Relaxed crystal structures

TiWP2 (P-3m1), relaxed in r2SCAN:
{"group": "P-3m1", "cell": {"a": 3.235, "c": 6.498}, "sites": [["Ti", "1a", 0, 0, 0], ["W", "1b", 0, 0, 0.5], ["P", "2d", "1/3", "2/3", 0.2513]]}

Hf4Ni3P8 (P-4m2), relaxed in r2SCAN:
{"group": "P-4m2", "cell": {"a": 3.572, "c": 17.369}, "sites": [["Hf", "2g", 0, 0.5, 0.1373], ["Hf", "2g", 0, 0.5, 0.6278], ["Ni", "1a", 0, 0, 0], ["Ni", "1b", 0.5, 0.5, 0], ["Ni", "1c", 0.5, 0.5, 0.5], ["P", "2e", 0, 0, 0.2545], ["P", "2f", 0.5, 0.5, 0.2544], ["P", "2g", 0, 0.5, 0.4282], ["P", "2g", 0, 0.5, 0.9198]]}
